Relaxed structures: Pm-3m FeCo(110) on Fm-3m KH(110)

2 cells of FeCo(110) on 1 of KH(110), with [1-10] along [1-10]; the film is strained by −0.6% and −0.6% in the plane and +0.6% along its normal. The learned potential PET-MAD placed the film on the substrate, for up to three pairs of terminations. DFT then relaxed up to 6 Å on each side of the interface, with the rest of the substrate held and the rest of the film rigid, and the same atoms of each slab alone.

The interface (12 Co, 12 Fe, 10 H and 10 K atoms), relaxed in r2SCAN+rVV10:
44
Lattice="3.9764 0 0 0 5.6235 0 0 0 43.2" pbc="T T F"
K 1.989 2.812 6.561
H 1.992 0.001 6.694
H 3.97 2.812 8.433
K 0.01 0.006 8.523
K 1.974 2.811 10.497
H 1.988 0 10.555
K 0 0 12.487
H 0 2.812 12.487
H 1.988 0 14.475
K 1.988 2.812 14.475
K 0 0 16.463
H 0 2.812 16.463
H 1.988 0 18.451
K 1.988 2.812 18.451
K 0.001 5.613 20.315
H 3.972 2.796 20.577
H 1.995 5.599 22.106
K 1.974 2.762 22.619
K 0.016 5.554 23.87
H 1.754 1.229 25.489
Fe 2.444 2.691 26.473
Co 0.464 1.294 26.616
Co 0.434 4.076 26.649
Fe 2.423 5.482 26.57
Fe 0.439 2.682 28.548
Co 2.426 4.08 28.546
Co 2.437 1.284 28.556
Fe 0.437 5.495 28.552
Co 0.445 1.276 30.558
Fe 2.432 2.682 30.556
Co 0.442 4.087 30.558
Fe 2.432 5.492 30.551
Co 2.429 1.275 32.553
Fe 0.441 2.68 32.553
Co 2.429 4.086 32.553
Fe 0.441 5.492 32.553
Co 0.441 1.275 34.565
Fe 2.429 2.68 34.565
Co 0.441 4.086 34.565
Fe 2.429 5.492 34.565
Co 2.429 1.275 36.577
Fe 0.441 2.68 36.577
Co 2.429 4.086 36.577
Fe 0.441 5.492 36.577

The slab of Fm-3m KH(110) alone (10 H and 10 K atoms), relaxed in r2SCAN+rVV10:
20
Lattice="3.9764 0 0 0 5.6235 0 0 0 32" pbc="T T F"
K 1.989 2.812 7.123
H 1.992 0.001 7.255
H 3.97 2.812 8.995
K 0.01 0.006 9.084
H 1.988 0 11.117
K 1.974 2.811 11.059
K 0 0 13.049
H 0 2.812 13.049
H 1.988 0 15.037
K 1.988 2.812 15.037
K 0 0 17.025
H 0 2.812 17.025
H 1.988 0 19.013
K 1.988 2.812 19.013
H 3.972 2.82 20.931
K 0.002 0.004 20.973
K 1.984 2.804 22.954
H 1.985 5.604 23.03
H 3.962 2.771 24.766
K 0.003 5.607 24.877

The strained slab of Pm-3m FeCo(110) alone (12 Co and 12 Fe atoms), relaxed in r2SCAN+rVV10:
24
Lattice="3.9764 0 0 0 5.6235 0 0 0 24" pbc="T T F"
Fe 2.435 2.648 6.988
Fe 2.435 5.46 6.988
Co 0.447 1.242 7.086
Co 0.447 4.054 7.086
Co 2.435 1.242 9.009
Fe 0.447 2.648 8.987
Co 2.435 4.054 9.009
Fe 0.447 5.46 8.987
Co 0.446 1.242 11.013
Fe 2.434 2.648 11.009
Co 0.446 4.054 11.013
Fe 2.434 5.46 11.009
Co 2.434 1.242 13.006
Fe 0.446 2.648 13.006
Co 2.434 4.054 13.006
Fe 0.446 5.46 13.006
Co 0.446 1.242 15.018
Fe 2.434 2.648 15.018
Co 0.446 4.054 15.018
Fe 2.434 5.46 15.018
Co 2.434 1.242 17.031
Fe 0.446 2.648 17.031
Co 2.434 4.054 17.031
Fe 0.446 5.46 17.031
